Relaxed structures from a DFT study of As on Ga's site at the intrinsic stacking fault on (111) in GaAs (F-43m)

They can include metastable forms, forms that only their symmetry keeps from distorting, and reference structures, such as a clean host or a free molecule. Many lattices were held, and may come from another functional. Learned potentials proposed many of the starting structures, and made any amorphous part.

A periodic cell with the fault and a point defect at one site (97 As and 95 Ga atoms), relaxed in r2SCAN:
192
Lattice="12.0318 -6.9465 0 0 13.8931 0 0 0 26.2312" pbc="T T T"
Ga 6.01 -3.471 -0.002
Ga 10.035 3.477 -0.003
Ga 0.002 6.937 -0.002
As 10.032 -3.477 2.446
As 6.011 3.469 2.446
As 2.006 10.426 2.446
As 6.018 -3.474 2.452
As 0.003 0.001 2.453
As 4.009 0.001 2.453
As 8.022 -0.003 2.451
As 2.006 3.47 2.453
As 10.025 3.472 2.451
As 0.001 6.948 2.452
As 4.01 6.947 2.451
As 8.02 6.944 2.451
Ga 8.026 -4.631 3.263
Ga 6.01 -1.155 3.263
Ga 10.028 -1.162 3.263
Ga 2.006 -1.149 3.272
Ga 0.008 2.311 3.272
Ga 4.004 2.311 3.272
Ga 8.018 2.315 3.263
Ga 2.006 5.781 3.263
Ga 6.015 5.784 3.263
Ga 10.033 5.792 3.262
Ga 0.003 9.265 3.263
Ga 4.009 9.264 3.263
As 8.022 -4.631 5.719
As 12.03 -4.629 5.727
As 2.005 -1.159 5.727
As 6.017 -1.158 5.72
As 10.027 -1.158 5.719
As 4.011 2.317 5.727
As 8.019 2.316 5.719
As 2.005 5.791 5.72
As 6.015 5.788 5.719
As 10.025 5.789 5.72
As 0 9.265 5.719
As 4.01 9.264 5.719
Ga 10.027 -5.789 6.537
Ga 4.012 -2.314 6.537
Ga 8.021 -2.315 6.535
Ga 2.005 1.159 6.538
Ga 6.015 1.158 6.537
Ga 10.027 1.159 6.531
Ga 0.001 4.633 6.537
Ga 4.009 4.632 6.537
Ga 8.021 4.632 6.535
Ga 2.005 8.106 6.535
Ga 6.016 8.105 6.531
Ga -0.001 11.58 6.537
As 10.026 -5.787 8.992
As 4.01 -2.314 8.991
As 8.021 -2.314 8.99
As 2.005 1.159 8.993
As 6.016 1.16 8.991
As 10.026 1.16 8.985
As -0.001 4.633 8.991
As 4.01 4.633 8.991
As 8.02 4.632 8.99
As 2.005 8.107 8.99
As 6.015 8.106 8.985
As -0.001 11.579 8.992
Ga 6.015 -3.473 9.808
Ga 10.026 -3.471 9.812
Ga 0 0.002 9.813
Ga 4.01 0.002 9.812
Ga 8.022 0.003 9.809
Ga 12.03 0.002 9.808
Ga 2.005 3.475 9.812
Ga 6.016 3.475 9.812
Ga 10.026 3.474 9.809
Ga 4.011 6.949 9.809
Ga 8.02 6.949 9.809
Ga 2.005 10.422 9.812
As 10.025 -3.471 12.28
As 0 0.002 12.281
As 4.01 0.002 12.28
As 8.022 0.004 12.275
As 12.029 0.002 12.275
As 2.005 3.475 12.28
As 6.016 3.476 12.28
As 10.027 3.473 12.276
As 4.012 6.948 12.275
As 8.02 6.95 12.275
As 2.005 10.42 12.28
As 6.014 10.419 12.275
Ga 10.024 -5.788 13.101
Ga 4.011 -2.315 13.101
Ga 8.015 -2.312 13.095
Ga 12.03 -2.312 13.101
Ga 2.004 1.159 13.106
Ga 6.017 1.159 13.101
Ga 10.026 1.159 13.104
Ga 4.01 4.634 13.101
Ga 8.025 4.635 13.095
Ga 12.03 4.632 13.101
Ga 2.004 8.1 13.095
Ga 6.015 8.106 13.104
As 10.025 -5.786 15.569
As 8.009 -2.307 15.559
As 12.03 -2.313 15.568
As 2.006 1.159 15.574
As 6.019 1.16 15.568
As 10.027 1.159 15.573
As 4.014 4.634 15.568
As 8.035 4.639 15.559
As 2.006 8.09 15.56
As 6.017 8.105 15.573
As 0.001 11.576 15.569
As 4.011 11.575 15.568
Ga 6.015 -3.474 16.394
Ga 10.012 -3.463 16.363
Ga 4.016 -0.001 16.386
Ga 8.023 0.003 16.393
Ga 2.006 3.479 16.386
Ga 6.032 3.483 16.362
Ga 10.029 3.473 16.393
Ga -0.001 6.947 16.394
Ga 4.014 6.947 16.393
Ga 8.022 6.95 16.393
Ga 12.029 6.946 16.387
Ga 2.006 10.403 16.363
As 9.985 -3.449 18.809
As 4.015 -0.003 18.841
As 2.006 3.476 18.841
As 6.059 3.497 18.808
As 12.03 6.945 18.842
As 2.007 10.369 18.81
As 8.022 0.003 18.852
As 12.029 -0.002 18.852
As 10.031 3.471 18.851
As 4.015 6.944 18.852
As 8.022 6.949 18.851
As 6.014 10.417 18.852
Ga 11.979 -4.6 19.615
Ga 4.066 2.346 19.614
Ga 2.007 12.672 19.615
Ga 6.017 -1.159 19.659
Ga 10.025 -1.154 19.672
Ga 8.027 2.315 19.671
Ga 2.007 5.788 19.659
Ga 6.02 5.792 19.671
Ga 10.028 5.788 19.658
Ga -0.001 9.257 19.672
Ga 4.015 9.257 19.672
Ga 8.018 9.261 19.672
As 2.007 1.156 21.597
As 8.036 -4.638 22.132
As 11.953 -4.587 22.102
As 6.034 -1.169 22.121
As 10.039 -1.169 22.132
As 8.008 2.309 22.131
As 4.092 2.36 22.101
As 2.007 5.806 22.121
As 6.006 5.777 22.131
As 10.011 5.777 22.12
As 0.004 9.275 22.132
As 4.009 9.275 22.132
As 2.006 12.641 22.102
Ga 4.061 -2.315 23.006
Ga 8.034 -2.324 22.963
Ga 6.04 1.112 23.006
Ga 10.027 1.156 22.956
Ga 8.011 4.622 22.964
Ga 11.984 4.631 23.005
Ga 0.028 4.671 23.006
Ga 3.986 4.671 23.006
Ga 2.007 8.116 22.964
Ga 6.017 8.102 22.956
Ga 10.005 8.058 23.005
As 2.006 1.156 25.169
As 10.056 -5.806 25.442
As 4.011 -2.285 25.443
As 8.021 -2.317 25.412
As 5.988 1.141 25.443
As 10.027 1.156 25.409
As 0.028 4.612 25.443
As 3.984 4.612 25.443
As 8.023 4.629 25.413
As 2.006 8.101 25.413
As 6.017 8.102 25.409
As 0.002 11.608 25.443
Ga 10.03 -3.476 26.218
Ga 8.015 0.002 26.228
Ga 0.12 0.067 26.227
Ga 3.893 0.067 26.228
Ga 2.006 3.334 26.228
Ga 6.015 3.47 26.218
Ga 4.011 6.936 26.228
Ga 8.03 6.948 26.228
Ga 2.007 10.421 26.218

A periodic cell with the fault and a point defect at one site (97 As and 95 Ga atoms), relaxed in r2SCAN:
192
Lattice="12.0318 -6.9465 0 0 13.8931 0 0 0 26.2312" pbc="T T T"
Ga 4.036 -0.014 0.016
Ga 2.009 3.498 0.016
Ga 12.014 6.934 0.015
As 6.021 -3.474 2.441
As 10.03 -3.474 2.438
As 8.026 -0.003 2.44
As 6.019 3.472 2.439
As 10.028 3.472 2.44
As 0.005 6.947 2.441
As 4.013 6.948 2.44
As 8.024 6.944 2.44
As 2.008 10.419 2.439
As 4.027 -0.009 2.464
As 2.008 3.487 2.464
As 12.022 6.939 2.463
Ga 8.025 -4.634 3.256
Ga 2.008 -1.16 3.26
Ga 6.03 -1.164 3.275
Ga 10.032 -1.158 3.257
Ga 0.002 2.315 3.261
Ga 4.015 2.315 3.261
Ga 8.024 2.313 3.257
Ga 2.01 5.8 3.275
Ga 6.018 5.788 3.256
Ga 10.02 5.782 3.275
Ga 0.002 9.262 3.257
Ga 4.015 9.263 3.256
As 8.026 -4.633 5.712
As 2.009 -1.161 5.715
As 6.026 -1.163 5.726
As 10.031 -1.16 5.712
As 0.002 2.315 5.716
As 4.015 2.315 5.715
As 8.024 2.313 5.712
As 2.009 5.795 5.726
As 6.018 5.787 5.712
As 10.024 5.784 5.726
As 0.004 9.262 5.712
As 4.014 9.262 5.712
Ga 10.03 -5.79 6.532
Ga 4.015 -2.317 6.532
Ga 8.03 -2.32 6.537
Ga 2.009 1.156 6.53
Ga 6.02 1.156 6.532
Ga 10.03 1.156 6.528
Ga 0.004 4.631 6.532
Ga 4.015 4.63 6.532
Ga 8.02 4.627 6.536
Ga 2.009 8.109 6.537
Ga 6.02 8.103 6.527
Ga 0.003 11.576 6.532
As 10.029 -5.79 8.985
As 4.013 -2.317 8.985
As 8.028 -2.319 8.988
As 2.009 1.156 8.983
As 6.019 1.157 8.985
As 10.03 1.156 8.981
As 0.003 4.629 8.986
As 4.014 4.629 8.985
As 8.021 4.628 8.988
As 2.009 8.106 8.988
As 6.019 8.103 8.981
As 0.004 11.575 8.985
Ga 6.019 -3.476 9.804
Ga 10.032 -3.476 9.812
Ga 0.003 -0.001 9.806
Ga 4.014 -0.001 9.807
Ga 8.025 -0.001 9.805
Ga 2.009 3.471 9.807
Ga 6.018 3.471 9.811
Ga 10.03 3.471 9.805
Ga 0.003 6.945 9.805
Ga 4.015 6.945 9.805
Ga 8.024 6.946 9.805
Ga 2.009 10.42 9.812
As 10.028 -3.474 12.277
As 0.002 -0.001 12.272
As 4.012 -0.001 12.273
As 8.023 0.001 12.27
As 2.007 3.471 12.273
As 6.018 3.472 12.276
As 10.03 3.47 12.271
As 0 6.945 12.27
As 4.014 6.944 12.27
As 8.023 6.947 12.27
As 2.007 10.418 12.277
As 6.016 10.417 12.27
Ga 4.013 -2.317 13.097
Ga 8.018 -2.315 13.092
Ga 2.006 1.156 13.099
Ga 6.018 1.155 13.098
Ga 10.028 1.156 13.099
Ga 0.002 4.631 13.098
Ga 4.012 4.63 13.097
Ga 8.026 4.632 13.092
Ga 2.007 8.098 13.092
Ga 6.017 8.103 13.098
Ga 10.028 8.102 13.097
Ga 0 11.576 13.098
As 10.028 -5.788 15.563
As 4.011 -2.317 15.563
As 8.014 -2.312 15.556
As 2.007 1.157 15.566
As 6.017 1.158 15.563
As 10.028 1.157 15.566
As 0.001 4.63 15.563
As 4.013 4.63 15.563
As 8.031 4.635 15.556
As 2.006 8.093 15.556
As 6.017 8.104 15.565
As 0.002 11.576 15.563
Ga 6.015 -3.473 16.384
Ga 10.018 -3.468 16.37
Ga 0 -0.001 16.383
Ga 4.013 -0.001 16.383
Ga 8.021 0 16.384
Ga 2.007 3.474 16.382
Ga 6.028 3.479 16.369
Ga 10.03 3.473 16.384
Ga 0.001 6.944 16.385
Ga 4.013 6.944 16.384
Ga 8.024 6.947 16.384
Ga 2.007 10.407 16.37
As 10.014 -3.466 18.819
As 4.014 -0.003 18.838
As 8.022 0 18.84
As 2.007 3.475 18.838
As 6.031 3.48 18.819
As 10.029 3.471 18.84
As 0 6.944 18.84
As 4.013 6.944 18.839
As 8.023 6.947 18.839
As 2.007 10.403 18.82
As 6.016 10.418 18.84
As -0.001 13.89 18.838
Ga 12.018 -4.623 19.622
Ga 4.028 2.324 19.623
Ga 2.007 12.716 19.623
Ga 8.022 -4.631 19.658
Ga 6.02 -1.16 19.658
Ga 10.027 -1.158 19.658
Ga 8.024 2.316 19.658
Ga 2.007 5.791 19.658
Ga 6.019 5.788 19.658
Ga 10.026 5.786 19.658
Ga 0.002 9.26 19.659
Ga 4.012 9.26 19.658
As 11.921 -4.566 22.062
As 6.018 -1.16 22.116
As 10.017 -1.148 22.115
As 8.038 2.318 22.116
As 12.03 2.299 22.116
As 4.124 2.378 22.065
As 2.007 5.788 22.116
As 6.029 5.798 22.116
As 10.028 5.787 22.115
As 4.016 9.245 22.115
As 8.008 9.265 22.115
As 2.008 12.604 22.064
Ga 8.024 -2.317 22.937
Ga 12.021 -2.288 22.939
As 2.007 1.158 22.942
Ga 6.049 1.153 22.94
Ga 10.028 1.156 22.938
Ga 8.023 4.629 22.938
Ga 12.015 4.605 22.939
Ga 4.025 4.658 22.939
Ga 2.008 8.103 22.937
Ga 6.018 8.103 22.937
Ga 9.998 8.099 22.938
Ga 4.032 11.551 22.94
As 10.029 -5.789 25.394
As 4.013 -2.318 25.396
As 8.023 -2.316 25.393
As 6.019 1.157 25.396
As 10.03 1.156 25.396
As 0.001 4.63 25.396
As 4.015 4.63 25.395
As 8.025 4.63 25.394
As 2.009 8.102 25.394
As 6.019 8.103 25.396
As 0.003 11.576 25.395
As 2.009 1.157 25.553
Ga 6.02 -3.475 26.216
Ga 10.027 -3.473 26.214
Ga 8.026 -0.001 26.215
Ga 6.021 3.473 26.215
Ga 10.029 3.471 26.215
Ga 0.003 6.946 26.216
Ga 4.015 6.947 26.215
Ga 8.024 6.945 26.215
Ga 2.008 10.416 26.215

A periodic cell with the fault and a point defect at one site (97 As and 95 Ga atoms), relaxed in r2SCAN:
192
Lattice="12.0318 -6.9465 0 0 13.8931 0 0 0 26.2312" pbc="T T T"
Ga 6.027 -3.481 0.007
Ga 10.053 -3.434 0.049
Ga 4.033 -0.044 0.049
Ga 8.021 -0.001 -0.001
Ga 1.978 3.514 0.049
Ga 6.005 3.466 0.007
Ga 9.978 3.474 0.049
Ga 4.01 6.945 -0.001
Ga 7.998 6.902 0.049
Ga 0 6.959 0.007
Ga 2.053 10.421 0.049
As 12.03 6.946 2.213
As 6.013 -3.473 2.456
As 10.053 -3.491 2.486
As 3.981 -0.016 2.487
As 8.02 -0.001 2.452
As 1.977 3.455 2.487
As 6.017 3.474 2.456
As 10.027 3.505 2.487
As -0.001 6.944 2.456
As 4.01 6.946 2.452
As 8.049 6.931 2.486
As 2.003 10.452 2.486
Ga 8.022 -4.632 3.262
Ga 6.007 -1.154 3.273
Ga 10.027 -1.167 3.272
Ga 1.885 -1.089 3.273
Ga -0.001 2.177 3.272
Ga 4.008 2.314 3.262
Ga 8.028 2.32 3.273
Ga 2.004 5.78 3.272
Ga 6.023 5.792 3.272
Ga 10.145 5.857 3.273
Ga -0.001 9.264 3.262
Ga 4.002 9.267 3.272
As 8.026 -4.634 5.721
As 2.002 -1.156 5.729
As 6.016 -1.158 5.726
As 10.026 -1.156 5.726
As -0.001 2.314 5.729
As 4.004 2.313 5.721
As 8.018 2.316 5.726
As 2.004 5.791 5.726
As 6.014 5.788 5.726
As 10.027 5.791 5.729
As -0.001 9.269 5.721
As 4.011 9.263 5.726
Ga 10.033 -5.792 6.547
Ga 4.004 -2.311 6.538
Ga 8.021 -2.319 6.538
Ga 1.997 1.154 6.547
Ga 6.011 1.16 6.538
Ga 10.028 1.161 6.538
Ga -0.001 4.625 6.538
Ga 4.009 4.628 6.538
Ga 8.026 4.635 6.538
Ga 2.002 8.108 6.538
Ga 6.019 8.106 6.538
Ga -0.001 11.587 6.547
As 10.025 -5.786 9
As 4.011 -2.314 8.994
As 8.021 -2.314 8.992
As 2.006 1.16 9
As 6.014 1.16 8.993
As 10.026 1.161 8.992
As 0 4.634 8.994
As 4.009 4.632 8.992
As 8.02 4.632 8.994
As 2.004 8.107 8.992
As 6.016 8.106 8.992
As -0.001 11.578 9
Ga 6.016 -3.471 9.814
Ga 10.027 -3.471 9.816
Ga 0 0.002 9.818
Ga 4.01 0.002 9.816
Ga 8.021 0.002 9.811
Ga 2.005 3.476 9.816
Ga 6.015 3.475 9.814
Ga 10.026 3.476 9.816
Ga 0 6.949 9.814
Ga 4.01 6.949 9.811
Ga 8.021 6.948 9.816
Ga 2.005 10.422 9.816
As 6.016 -3.471 12.282
As 10.026 -3.471 12.283
As 0 0.002 12.285
As 4.011 0.003 12.283
As 8.021 0.002 12.279
As 2.006 3.476 12.283
As 6.016 3.475 12.282
As 10.027 3.475 12.283
As 0 6.949 12.282
As 4.011 6.949 12.279
As 8.021 6.95 12.283
As 2.005 10.421 12.283
Ga 10.026 -5.787 13.107
Ga 4.01 -2.313 13.102
Ga 8.02 -2.312 13.105
Ga 2.005 1.16 13.107
Ga 6.017 1.16 13.105
Ga 10.026 1.159 13.105
Ga 0 4.632 13.102
Ga 4.011 4.634 13.105
Ga 8.021 4.633 13.102
Ga 2.006 8.105 13.105
Ga 6.014 8.106 13.105
Ga 0 11.58 13.107
As 10.027 -5.787 15.575
As 4.008 -2.312 15.567
As 8.021 -2.313 15.572
As 2.006 1.16 15.575
As 6.018 1.161 15.573
As 10.028 1.158 15.572
As 0.001 4.629 15.567
As 4.013 4.634 15.572
As 8.025 4.635 15.567
As 2.006 8.105 15.572
As 6.015 8.107 15.572
As 0.001 11.579 15.575
Ga 6.011 -3.468 16.383
Ga 10.027 -3.47 16.388
Ga 0.001 0.002 16.395
Ga 4.013 0.002 16.388
Ga 8.022 0.002 16.391
Ga 2.007 3.476 16.388
Ga 6.023 3.479 16.383
Ga 10.027 3.474 16.388
Ga 0.001 6.942 16.383
Ga 4.012 6.949 16.391
Ga 8.021 6.948 16.388
Ga 2.007 10.421 16.388
As 6.004 -3.466 18.835
As 10.025 -3.471 18.843
As 4.014 0.001 18.843
As 8.022 0 18.848
As 2.008 3.476 18.843
As 6.029 3.481 18.836
As 10.027 3.471 18.843
As 0.001 6.933 18.835
As 4.011 6.947 18.848
As 8.019 6.948 18.843
As 2.006 10.418 18.843
As 0.001 0 18.85
Ga 8.008 -4.622 19.635
Ga 4.026 2.324 19.635
Ga 0.001 9.246 19.635
Ga 2.01 -1.159 19.66
Ga 6.017 -1.155 19.666
Ga 10.026 -1.158 19.666
Ga 0.001 2.32 19.66
Ga 8.024 2.314 19.666
Ga 2.009 5.789 19.666
Ga 6.016 5.791 19.666
Ga 10.024 5.787 19.66
Ga 4.01 9.261 19.666
As 7.978 -4.607 22.083
As 2.009 -1.161 22.117
As 6.016 -1.155 22.126
As 10.023 -1.161 22.126
As 0 2.319 22.116
As 4.053 2.339 22.083
As 8.025 2.313 22.126
As 2.009 5.786 22.126
As 6.016 5.792 22.126
As 10.024 5.786 22.117
As 0 9.212 22.083
As 4.007 9.26 22.126
Ga 9.972 -5.758 22.889
Ga 4.011 -2.316 22.934
Ga 8.019 -2.312 22.946
Ga 2.06 1.188 22.89
Ga 6.021 1.157 22.946
Ga 10.025 1.153 22.946
Ga 0.001 4.631 22.934
Ga 4.014 4.634 22.946
Ga 8.022 4.63 22.934
Ga 2.008 8.1 22.946
Ga 6.011 8.104 22.946
Ga 0.001 11.514 22.89
As 0 0 24.871
As 4.026 -2.326 25.395
As 8.032 -2.327 25.406
As 2.084 1.202 25.377
As 6.001 1.152 25.406
As 10.029 1.171 25.406
As 0 4.649 25.395
As 3.999 4.62 25.406
As 8.005 4.621 25.395
As 2.002 8.118 25.406
As 6.029 8.098 25.406
As 9.946 8.149 25.376
As -0.001 11.486 25.377

A periodic cell with the fault and a point defect at one site (97 As and 95 Ga atoms), relaxed in r2SCAN:
192
Lattice="12.0318 -6.9465 0 0 13.8931 0 0 0 26.2312" pbc="T T T"
As 6.017 -3.473 2.437
As 10.028 -3.474 2.439
As 4.014 0 2.439
As 8.024 -0.001 2.439
As 2.009 3.473 2.439
As 6.02 3.473 2.437
As 10.029 3.472 2.439
As 0.003 6.945 2.437
As 4.014 6.946 2.439
As 8.024 6.947 2.438
As 2.007 10.419 2.439
As 0.003 0 2.599
Ga 8.022 -4.63 3.258
Ga 2.03 -1.171 3.291
Ga 6.02 -1.158 3.259
Ga 10.029 -1.157 3.258
Ga 0.003 2.341 3.291
Ga 4.016 2.316 3.258
Ga 8.023 2.314 3.258
Ga 2.009 5.79 3.259
Ga 6.018 5.788 3.259
Ga 10.008 5.776 3.291
Ga 0.003 9.259 3.258
Ga 4.014 9.261 3.258
As 8.023 -4.631 5.714
As 2.021 -1.166 5.739
As 6.019 -1.16 5.715
As 10.03 -1.156 5.715
As 0.002 2.331 5.739
As 4.013 2.316 5.714
As 8.021 2.315 5.715
As 2.007 5.79 5.715
As 6.017 5.787 5.715
As 10.015 5.781 5.738
As 0.002 9.262 5.714
As 4.015 9.262 5.715
Ga 10.028 -5.788 6.535
Ga 4.023 -2.322 6.55
Ga 8.025 -2.315 6.531
Ga 2.009 1.158 6.534
Ga 6.018 1.156 6.531
Ga 10.028 1.159 6.531
Ga 0.002 4.643 6.55
Ga 4.012 4.632 6.531
Ga 8.013 4.625 6.55
Ga 2.009 8.105 6.531
Ga 6.018 8.103 6.531
Ga 0.002 11.577 6.535
As 10.027 -5.788 8.988
As 4.019 -2.32 8.999
As 8.024 -2.316 8.986
As 2.008 1.158 8.988
As 6.017 1.157 8.986
As 10.028 1.158 8.986
As 0.002 4.638 8.999
As 4.012 4.631 8.986
As 8.016 4.627 8.999
As 2.007 8.105 8.986
As 6.018 8.104 8.986
As 0.002 11.576 8.988
Ga 6.023 -3.476 9.817
Ga 10.028 -3.472 9.811
Ga 0.002 0 9.808
Ga 4.013 0 9.81
Ga 8.023 0 9.809
Ga 2.008 3.474 9.811
Ga 6.012 3.47 9.816
Ga 10.028 3.473 9.811
Ga 4.013 6.947 9.809
Ga 8.022 6.946 9.811
Ga 0.002 6.953 9.816
Ga 2.008 10.419 9.811
As 6.021 -3.475 12.281
As 10.027 -3.474 12.277
As 0.001 0 12.275
As 4.012 0.001 12.276
As 8.023 0 12.276
As 2.007 3.473 12.276
As 6.014 3.471 12.28
As 10.028 3.473 12.276
As 0.001 6.95 12.28
As 4.012 6.946 12.276
As 8.023 6.947 12.276
As 2.006 10.419 12.276
Ga 10.028 -5.79 13.102
Ga 4.012 -2.316 13.097
Ga 8.024 -2.315 13.103
Ga 2.006 1.157 13.101
Ga 6.017 1.156 13.103
Ga 10.026 1.158 13.103
Ga 0.001 4.631 13.097
Ga 4.01 4.631 13.103
Ga 8.022 4.63 13.097
Ga 2.008 8.105 13.103
Ga 6.017 8.102 13.103
Ga 0.001 11.578 13.101
As 10.028 -5.789 15.568
As 4.01 -2.315 15.562
As 8.023 -2.315 15.569
As 2.007 1.158 15.567
As 6.018 1.158 15.568
As 10.027 1.157 15.568
As 0.001 4.629 15.562
As 4.012 4.632 15.568
As 8.025 4.632 15.562
As 2.007 8.104 15.568
As 6.017 8.104 15.569
As 0.001 11.578 15.567
Ga 6.014 -3.471 16.381
Ga 10.029 -3.473 16.385
Ga 0.002 0 16.387
Ga 4.012 -0.001 16.384
Ga 8.023 0 16.388
Ga 2.006 3.474 16.385
Ga 6.021 3.476 16.381
Ga 10.028 3.474 16.385
Ga 0.002 6.943 16.381
Ga 4.012 6.947 16.388
Ga 8.023 6.946 16.385
Ga 2.008 10.42 16.385
As 6.009 -3.47 18.832
As 10.027 -3.474 18.838
As 0.001 -0.001 18.842
As 4.012 0 18.838
As 8.023 -0.001 18.843
As 2.008 3.472 18.838
As 6.026 3.477 18.832
As 10.028 3.472 18.838
As 0.001 6.936 18.832
As 4.012 6.946 18.843
As 8.022 6.947 18.838
As 2.006 10.418 18.838
Ga 8.013 -4.626 19.642
Ga 4.022 2.321 19.642
Ga 0.002 9.25 19.642
Ga 2.008 -1.159 19.656
Ga 6.016 -1.157 19.657
Ga 10.028 -1.16 19.658
Ga 0.002 2.316 19.655
Ga 8.024 2.315 19.657
Ga 2.007 5.786 19.657
Ga 6.019 5.789 19.658
Ga 10.027 5.787 19.656
Ga 4.01 9.262 19.658
As 8.01 -4.624 22.094
As 2.01 -1.161 22.113
As 6.017 -1.158 22.114
As 10.028 -1.16 22.114
As 0.003 2.317 22.112
As 4.026 2.322 22.093
As 8.025 2.314 22.114
As 2.009 5.786 22.114
As 6.019 5.789 22.115
As 10.026 5.785 22.112
As 0.002 9.244 22.093
As 4.011 9.26 22.115
Ga 10.014 -5.781 22.897
Ga 4.016 -2.318 22.934
Ga 8.022 -2.316 22.933
Ga 2.023 1.165 22.897
Ga 6.019 1.158 22.933
Ga 10.029 1.155 22.933
Ga 0.003 4.633 22.933
Ga 4.015 4.63 22.933
Ga 8.021 4.628 22.934
Ga 2.007 8.101 22.933
Ga 6.018 8.104 22.933
Ga 0.003 11.558 22.897
As 9.917 -5.724 25.337
As 2.119 1.221 25.339
As 0.003 11.446 25.338
As 4.013 -2.317 25.391
As 8.012 -2.306 25.39
As 10.025 1.141 25.39
As 6.033 1.161 25.39
As 0.003 4.631 25.39
As 4.024 4.64 25.39
As 8.023 4.63 25.391
As 2.011 8.087 25.39
As 6.003 8.108 25.39
Ga 6.018 -3.474 26.212
Ga 10.017 -3.445 26.213
As 0.003 0 26.218
Ga 4.044 -0.005 26.214
Ga 8.023 -0.002 26.212
Ga 10.011 3.447 26.213
Ga 2.02 3.5 26.214
Ga 6.018 3.472 26.212
Ga 0.003 6.946 26.212
Ga 4.013 6.945 26.212
Ga 7.993 6.942 26.213
Ga 2.026 10.393 26.214
